Relaxed structures from a DFT study of a free-standing (100) film of 6 cation layers cut from non-polar orthorhombic (Pbcn) Hf0.5Zr0.5O2; indexed on a 4.9 × 5.7 × 5.2 Å cell, Hf and Zr in alternate planes, at +1.5% biaxial strain, bare

They can include metastable forms, forms that only their symmetry keeps from distorting, and reference structures, such as a clean host or a free molecule. Many lattices were held, and may come from another functional. Learned potentials proposed many of the starting structures, and made any amorphous part.

A bulk crystal (Hf0.5Zr0.5O2), relaxed in r2SCAN+rVV10 with the lattice of the film's plane held:
{"group": "Pnc2", "cell": {"a": 5.287, "b": 4.869, "c": 5.78}, "sites": [["Hf", "2a", 0, 0, 0.1744], ["O", "4c", 0.1713, 0.2278, 0.8938], ["O", "4c", 0.3257, 0.7241, 0.6086], ["Zr", "2b", 0.5, 0, 0.8208]]}

A film (6 Hf, 24 O and 6 Zr atoms), relaxed in r2SCAN+rVV10:
36
Lattice="5.2869 0 0 0 5.7799 0 0 0 28.3" pbc="T T F"
O 0.418 0.517 7.008
O 3.034 5.259 7.018
Zr 4.115 0.81 8.031
Hf 1.47 5.001 8.128
O 4.898 5.158 9.225
O 2.251 0.609 9.28
O 2.224 3.464 9.329
O 4.881 2.295 9.353
Hf 1.268 1.93 10.504
Zr 3.92 3.873 10.495
O 3.017 2.26 11.592
O 0.394 3.518 11.606
O 0.398 0.634 11.833
O 3.029 5.13 11.852
Zr 3.94 1.02 12.933
Hf 1.299 4.789 12.936
O 2.197 0.619 14.043
O 4.859 5.151 14.029
O 4.859 2.261 14.271
O 2.197 3.509 14.257
Hf 1.299 1.9 15.364
Zr 3.94 3.911 15.368
O 3.029 2.241 16.448
O 0.398 3.524 16.468
O 0.394 0.628 16.694
O 3.017 5.151 16.708
Zr 3.92 0.983 17.806
Hf 1.268 4.821 17.796
O 4.881 5.185 18.946
O 2.223 0.575 18.971
O 2.251 3.5 19.02
O 4.897 2.268 19.076
Hf 1.469 2.112 20.172
Zr 4.114 3.701 20.269
O 3.033 2.371 21.282
O 0.418 3.408 21.292
